Relaxed crystal structures

Cu2MnGe (I4/mmm), relaxed in r2SCAN:
{"group": "I4/mmm", "cell": {"a": 3.74, "c": 7.533}, "sites": [["Cu", "4d", 0, 0.5, 0.25], ["Mn", "2a", 0, 0, 0], ["Ge", "2b", 0, 0, 0.5]]}

Ca4MnGe (P4/nmm), relaxed in r2SCAN:
{"group": "P4/nmm", "origin": 2, "cell": {"a": 4.173, "c": 22.354}, "sites": [["Mn", "2a", 0.75, 0.25, 0], ["Ge", "2c", 0.25, 0.25, 0.0709], ["Ca", "2c", 0.25, 0.25, 0.8908], ["Ca", "2c", 0.25, 0.25, 0.2179], ["Ca", "2c", 0.25, 0.25, 0.67], ["Ca", "2c", 0.25, 0.25, 0.4435]]}

Sr8MnGe (P4/nmm), relaxed in r2SCAN:
{"group": "P4/nmm", "origin": 2, "cell": {"a": 4.351, "c": 49.953}, "sites": [["Mn", "2a", 0.75, 0.25, 0], ["Ge", "2c", 0.25, 0.25, 0.0302], ["Sr", "2c", 0.25, 0.25, 0.9496], ["Sr", "2c", 0.25, 0.25, 0.1067], ["Sr", "2c", 0.25, 0.25, 0.8337], ["Sr", "2c", 0.25, 0.25, 0.2269], ["Sr", "2c", 0.25, 0.25, 0.7124], ["Sr", "2c", 0.25, 0.25, 0.3483], ["Sr", "2c", 0.25, 0.25, 0.591], ["Sr", "2c", 0.25, 0.25, 0.4697]]}

Ca8MnGe (P4/nmm), relaxed in r2SCAN:
{"group": "P4/nmm", "origin": 2, "cell": {"a": 4.136, "c": 43.072}, "sites": [["Mn", "2a", 0.75, 0.25, 0], ["Ge", "2c", 0.25, 0.25, 0.037], ["Ca", "2c", 0.25, 0.25, 0.9428], ["Ca", "2c", 0.25, 0.25, 0.114], ["Ca", "2c", 0.25, 0.25, 0.8271], ["Ca", "2c", 0.25, 0.25, 0.2326], ["Ca", "2c", 0.25, 0.25, 0.7078], ["Ca", "2c", 0.25, 0.25, 0.3516], ["Ca", "2c", 0.25, 0.25, 0.589], ["Ca", "2c", 0.25, 0.25, 0.4703]]}

Ca8FeGe (P4/nmm), relaxed in r2SCAN:
{"group": "P4/nmm", "origin": 2, "cell": {"a": 4.045, "c": 44.576}, "sites": [["Fe", "2a", 0.75, 0.25, 0], ["Ge", "2c", 0.25, 0.25, 0.0322], ["Ca", "2c", 0.25, 0.25, 0.9451], ["Ca", "2c", 0.25, 0.25, 0.1126], ["Ca", "2c", 0.25, 0.25, 0.8289], ["Ca", "2c", 0.25, 0.25, 0.2306], ["Ca", "2c", 0.25, 0.25, 0.7096], ["Ca", "2c", 0.25, 0.25, 0.3503], ["Ca", "2c", 0.25, 0.25, 0.5898], ["Ca", "2c", 0.25, 0.25, 0.4701]]}

Sr8MnGe (R3m), relaxed in r2SCAN:
{"group": "R3m", "cell": {"a": 4.385, "c": 87.711}, "sites": [["Mn", "3a", 0, 0, 0.3333], ["Ge", "3a", 0, 0, 0.6677], ["Sr", "3a", 0, 0, 0.0255], ["Sr", "3a", 0, 0, 0.7341], ["Sr", "3a", 0, 0, 0.4407], ["Sr", "3a", 0, 0, 0.1475], ["Sr", "3a", 0, 0, 0.8544], ["Sr", "3a", 0, 0, 0.5612], ["Sr", "3a", 0, 0, 0.268], ["Sr", "3a", 0, 0, 0.9756]]}

Sr8MnGe (P63/mmc), relaxed in r2SCAN:
{"group": "P6_3/mmc", "cell": {"a": 4.386, "c": 58.388}, "sites": [["Ge", "2b", 0, 0, 0.25], ["Mn", "2d", "1/3", "2/3", 0.75], ["Sr", "4f", "1/3", "2/3", 0.2878], ["Sr", "4f", "1/3", "2/3", 0.8497], ["Sr", "4e", 0, 0, 0.4101], ["Sr", "4f", "1/3", "2/3", 0.4701]]}
